Relaxed surfaces of Ca2Pt3Sn5 (Pnma)

Miller indices refer to the conventional cell with roughly a = 7.4 Å, b = 4.5 Å, c = 26.6 Å. A slab's termination, or an adsorbate's site, needn't be the most stable one. Unless it was free, the lattice is the bulk crystal's, which may come from another functional.

A (001) slab (16 Ca, 24 Pt and 40 Sn atoms), relaxed in r2SCAN with the first 52 atoms held:
80
Lattice="7.4169 0 0 0 8.9397 0 0 0 41.5886" pbc="T T F"
Ca 5.817 1.117 12.722
Ca 5.817 5.587 12.722
Sn 0.899 3.352 13.369
Pt 3.701 3.352 13.438
Sn 0.899 7.822 13.369
Pt 3.701 7.822 13.438
Sn 3.009 1.117 14.678
Sn 3.009 5.587 14.678
Pt 0.29 1.117 14.955
Pt 0.29 5.587 14.955
Sn 5.859 3.352 15.248
Sn 5.859 7.822 15.248
Ca 1.84 3.352 16.692
Ca 1.84 7.822 16.692
Sn 3.973 1.117 17.599
Sn 7.125 1.117 17.59
Sn 3.973 5.587 17.599
Sn 7.125 5.587 17.59
Pt 5.522 3.352 18
Pt 5.522 7.822 18
Pt 1.895 1.117 19.486
Pt 1.895 5.587 19.486
Sn 0.291 3.352 19.896
Sn 3.444 3.352 19.887
Sn 0.291 7.822 19.896
Sn 3.444 7.822 19.887
Ca 5.576 1.117 20.794
Ca 5.576 5.587 20.794
Sn 1.558 1.117 22.238
Sn 1.558 5.587 22.238
Pt 7.127 3.352 22.531
Pt 7.127 7.822 22.531
Sn 4.408 3.352 22.808
Sn 4.408 7.822 22.808
Pt 3.716 1.117 24.048
Pt 3.716 5.587 24.048
Sn 6.518 1.117 24.118
Sn 6.518 5.587 24.118
Ca 1.6 3.352 24.764
Ca 1.6 7.822 24.764
Ca 5.309 3.352 26.007
Ca 5.309 7.822 26.007
Pt 0.007 1.117 26.723
Sn 2.81 1.117 26.653
Pt 0.007 5.587 26.723
Sn 2.81 5.587 26.653
Sn 0.699 3.352 27.963
Sn 0.699 7.822 27.963
Pt 3.418 3.352 28.24
Pt 3.418 7.822 28.24
Sn 5.267 1.117 28.532
Sn 5.267 5.587 28.532
Ca 5.102 3.352 7.762
Sn 2.313 7.822 8.897
Sn 2.149 3.352 8.96
Sn 6.626 1.024 9.352
Pt 3.866 1.16 9.353
Pt 3.866 5.545 9.353
Sn 6.626 5.681 9.352
Pt 7.369 3.352 10.667
Pt 7.407 7.822 10.732
Sn 4.603 7.822 10.808
Sn 4.596 3.352 10.887
Ca 2.041 1.114 11.47
Ca 2.041 5.591 11.47
Ca 1.867 1.147 29.989
Ca 1.867 5.557 29.989
Sn 4.044 3.352 30.896
Sn 7.097 3.352 30.941
Sn 3.977 7.822 30.859
Sn 7.166 7.822 30.876
Pt 5.582 1.086 31.263
Pt 5.582 5.619 31.263
Pt 1.867 3.352 32.545
Pt 1.872 7.822 32.535
Sn 0.338 1.169 33.224
Sn 3.442 1.189 33.219
Sn 0.338 5.536 33.224
Sn 3.442 5.515 33.219
Ca 5.562 7.822 33.747

A (001) slab (8 Ca, 12 Pt and 20 Sn atoms), relaxed in r2SCAN with the first 25 atoms held:
40
Lattice="4.4698 0 0 0 7.4169 0 0 0 40.1445" pbc="T T F"
Sn 1.117 0.899 11.925
Pt 1.117 3.701 11.994
Sn 3.352 3.009 13.234
Pt 3.352 0.29 13.511
Sn 1.117 5.859 13.804
Ca 1.117 1.84 15.248
Sn 3.352 7.125 16.146
Sn 3.352 3.973 16.155
Pt 1.117 5.522 16.556
Pt 3.352 1.895 18.042
Sn 1.117 3.444 18.443
Sn 1.117 0.291 18.452
Ca 3.352 5.576 19.35
Sn 3.352 1.558 20.794
Pt 1.117 7.127 21.087
Sn 1.117 4.408 21.364
Pt 3.352 3.716 22.604
Sn 3.352 6.518 22.673
Ca 1.117 1.6 23.32
Ca 1.117 5.309 24.562
Sn 3.352 2.81 25.209
Pt 3.352 0.007 25.279
Sn 1.117 0.699 26.518
Pt 1.117 3.418 26.796
Sn 3.352 5.267 27.088
Sn 1.117 2.276 7.537
Sn 3.352 6.569 7.894
Pt 3.352 3.81 7.951
Pt 1.117 0.022 9.243
Sn 1.117 4.664 9.375
Ca 3.352 2.06 10.051
Ca 3.352 5.806 11.258
Ca 3.352 1.863 28.564
Sn 1.117 3.997 29.416
Sn 1.117 7.148 29.449
Pt 3.352 5.576 29.843
Pt 1.117 1.868 31.15
Sn 3.352 0.358 31.84
Sn 3.352 3.405 31.827
Ca 1.117 5.571 32.324

A (102) slab (16 Ca, 24 Pt and 40 Sn atoms), relaxed in r2SCAN:
80
Lattice="4.4698 0 0 0 30.4292 0 0 0 29.2634" pbc="T T F"
Sn 1.117 17.95 7.372
Pt 3.352 16.505 7.772
Ca 3.352 20.42 7.814
Sn 3.352 13.792 7.851
Ca 3.352 10.614 8.796
Sn 3.352 7.313 8.922
Sn 1.117 22.41 9.11
Pt 1.117 12.808 9.219
Ca 1.117 15.637 9.718
Pt 1.117 19.643 9.663
Sn 3.352 4.461 9.842
Sn 3.352 17.969 9.979
Pt 1.117 8.33 10.243
Ca 3.352 1.247 10.436
Pt 3.352 23.363 10.381
Pt 1.117 3.361 10.914
Sn 3.352 13.462 10.942
Sn 3.352 26.13 10.888
Sn 1.117 10.914 11.107
Sn 3.352 20.81 11.147
Sn 1.117 29.116 11.628
Sn 1.117 6.045 11.734
Sn 1.117 24.017 11.742
Sn 3.352 8.595 11.786
Pt 3.352 16.12 11.97
Ca 1.117 18.628 12.389
Pt 3.352 11.312 12.678
Pt 1.117 26.545 12.744
Sn 1.117 1.535 12.917
Sn 1.117 15.373 13.117
Pt 3.352 30.338 13.053
Ca 3.352 3.783 13.163
Pt 3.352 6.663 13.683
Sn 3.352 27.701 13.729
Sn 1.117 12.43 13.846
Pt 3.352 20.352 13.861
Sn 1.117 21.83 13.854
Ca 3.352 24.201 14.028
Ca 1.117 8.897 14.064
Sn 3.352 17.618 14.368
Sn 1.117 5.58 14.896
Ca 3.352 14.301 15.199
Ca 1.117 29.426 15.235
Sn 3.352 1.368 15.41
Pt 1.117 2.846 15.402
Sn 3.352 10.768 15.418
Sn 1.117 25.926 15.534
Pt 1.117 16.535 15.581
Sn 3.352 7.825 16.146
Ca 1.117 19.415 16.101
Pt 1.117 23.289 16.21
Sn 3.352 21.663 16.346
Pt 3.352 27.082 16.519
Pt 1.117 11.886 16.586
Ca 3.352 4.57 16.875
Pt 1.117 7.078 17.293
Sn 1.117 14.602 17.477
Sn 3.352 17.153 17.529
Sn 3.352 29.61 17.522
Sn 3.352 24.511 17.636
Sn 1.117 2.387 18.117
Sn 3.352 12.284 18.157
Sn 1.117 9.736 18.322
Pt 3.352 19.837 18.35
Sn 1.117 27.497 18.376
Ca 1.117 21.951 18.827
Pt 1.117 30.264 18.882
Pt 3.352 14.868 19.02
Sn 1.117 5.229 19.284
Sn 1.117 18.737 19.421
Ca 3.352 7.561 19.545
Pt 3.352 3.554 19.601
Pt 3.352 10.39 20.044
Sn 3.352 0.788 20.154
Sn 1.117 15.885 20.341
Ca 1.117 12.584 20.467
Ca 1.117 2.778 21.449
Sn 1.117 9.406 21.412
Pt 1.117 6.693 21.492
Sn 3.352 5.248 21.892

A (103) slab (16 Ca, 24 Pt and 40 Sn atoms), relaxed in r2SCAN:
80
Lattice="4.4698 0 0 0 34.6553 0 0 0 27.5796" pbc="T T F"
Ca 1.117 12.086 7.578
Pt 3.352 9.889 7.722
Sn 1.117 15.287 8.372
Ca 3.352 17.658 8.405
Sn 3.352 1.944 8.492
Sn 1.117 8.963 8.676
Pt 3.352 13.917 8.92
Sn 1.117 34.519 9.012
Pt 3.352 4.495 9.334
Sn 1.117 19.799 9.291
Sn 1.117 5.922 9.613
Sn 3.352 11.386 9.837
Sn 3.352 23.682 10.297
Pt 1.117 17.199 10.444
Pt 3.352 20.913 10.371
Sn 1.117 26.74 10.397
Ca 3.352 32.063 10.621
Pt 3.352 0.378 10.789
Ca 1.117 2.761 10.789
Ca 3.352 8.065 10.96
Sn 3.352 15.64 11.024
Sn 1.117 29.775 10.951
Pt 1.117 10.424 11.105
Ca 1.117 13.397 11.227
Pt 3.352 28.211 11.463
Sn 1.117 21.751 11.629
Sn 3.352 18.599 11.675
Sn 3.352 4.8 11.937
Pt 1.117 24.404 12.099
Sn 1.117 34.132 12.1
Pt 1.117 6.082 12.644
Sn 3.352 25.789 12.669
Sn 3.352 11.389 12.858
Sn 3.352 1.952 12.988
Pt 1.117 31.587 13.151
Sn 1.117 8.825 13.257
Pt 3.352 14.217 13.339
Ca 1.117 16.726 13.339
Sn 3.352 30.154 13.378
Ca 3.352 22.462 13.769
Ca 1.117 27.8 13.811
Pt 1.117 1.39 14.241
Sn 1.117 20.108 14.201
Ca 3.352 33.536 14.241
Sn 3.352 6.782 14.323
Pt 3.352 18.675 14.429
Sn 1.117 13.655 14.592
Sn 1.117 4.218 14.722
Pt 3.352 9.524 14.935
Sn 1.117 24.473 14.911
Sn 3.352 16.13 15.48
Pt 3.352 25.858 15.481
Sn 1.117 10.807 15.643
Sn 1.117 31.664 15.905
Sn 3.352 28.512 15.951
Pt 1.117 22.051 16.117
Ca 3.352 2.21 16.352
Pt 3.352 5.183 16.474
Ca 1.117 7.542 16.62
Sn 3.352 20.487 16.628
Sn 1.117 34.622 16.555
Ca 3.352 12.846 16.791
Pt 1.117 15.229 16.791
Ca 1.117 18.199 16.958
Pt 3.352 33.063 17.136
Sn 3.352 23.522 17.183
Pt 1.117 29.349 17.208
Sn 1.117 26.58 17.283
Sn 1.117 4.221 17.743
Sn 3.352 9.684 17.967
Pt 1.117 11.112 18.245
Sn 3.352 30.463 18.289
Sn 3.352 15.743 18.568
Pt 1.117 1.69 18.66
Sn 3.352 6.644 18.903
Sn 1.117 13.663 19.087
Sn 3.352 0.32 19.208
Ca 1.117 32.604 19.174
Pt 1.117 5.718 19.858
Ca 3.352 3.521 20.002

A (101) slab (16 Ca, 24 Pt and 40 Sn atoms), relaxed in r2SCAN with the first 29 atoms held:
80
Lattice="4.4698 0 0 0 27.5845 0 0 0 28.9486" pbc="T T F"
Pt 1.117 23.858 11.873
Ca 1.117 2.47 12.356
Pt 3.352 10.222 12.433
Pt 3.352 15.018 12.76
Sn 3.352 4.724 12.94
Pt 3.352 27.378 13.16
Pt 1.117 6.105 13.273
Pt 3.352 19.901 13.287
Sn 1.117 8.857 13.445
Ca 1.117 12.311 13.459
Sn 3.352 24.637 13.575
Sn 1.117 15.82 14.144
Sn 1.117 18.893 14.287
Ca 1.117 22.216 14.295
Sn 3.352 2.17 14.654
Sn 1.117 27.409 14.759
Ca 3.352 7.363 15.118
Sn 3.352 10.686 15.126
Sn 3.352 13.759 15.269
Sn 1.117 4.942 15.838
Ca 3.352 17.267 15.954
Sn 3.352 20.721 15.968
Pt 1.117 9.678 16.126
Pt 3.352 23.474 16.14
Pt 1.117 2.201 16.253
Sn 1.117 24.854 16.473
Pt 1.117 14.561 16.653
Pt 1.117 19.357 16.98
Ca 3.352 27.108 17.057
Sn 1.117 25.457 7.409
Sn 3.352 27.482 7.498
Ca 3.352 5.704 8.105
Sn 3.352 12.056 8.098
Sn 3.352 9.015 8.266
Sn 1.117 2.89 8.708
Ca 3.352 15.325 8.832
Sn 3.352 18.655 8.753
Pt 1.117 7.679 9.045
Sn 1.117 22.809 9.184
Pt 1.117 0.119 9.269
Pt 3.352 21.318 9.274
Pt 1.117 12.72 9.619
Pt 1.117 17.361 9.814
Ca 3.352 25.098 9.962
Pt 3.352 3.789 10.377
Sn 3.352 1.08 10.492
Sn 1.117 5.407 10.535
Sn 1.117 10.116 10.478
Ca 1.117 20.02 10.982
Sn 1.117 15.022 11.123
Sn 3.352 12.617 11.175
Ca 3.352 7.551 11.304
Sn 3.352 17.562 11.65
Sn 3.352 22.209 11.775
Sn 1.117 26.538 11.768
Sn 3.352 3.147 17.569
Pt 3.352 5.801 17.627
Sn 1.117 7.391 17.682
Sn 1.117 12.031 17.767
Ca 1.117 22.035 18.106
Sn 1.117 16.972 18.241
Sn 3.352 14.577 18.284
Ca 3.352 9.619 18.403
Sn 1.117 0.947 18.904
Sn 3.352 19.467 18.936
Sn 3.352 24.192 18.899
Pt 1.117 25.821 19.052
Ca 1.117 4.403 19.615
Pt 3.352 12.254 19.6
Pt 3.352 1.787 19.833
Pt 3.352 16.868 19.798
Sn 3.352 6.876 20.238
Pt 1.117 8.349 20.168
Pt 3.352 21.91 20.372
Ca 1.117 14.289 20.587
Sn 1.117 10.99 20.696
Sn 3.352 26.75 20.693
Sn 1.117 20.562 21.136
Sn 1.117 17.535 21.326
Ca 1.117 23.861 21.301
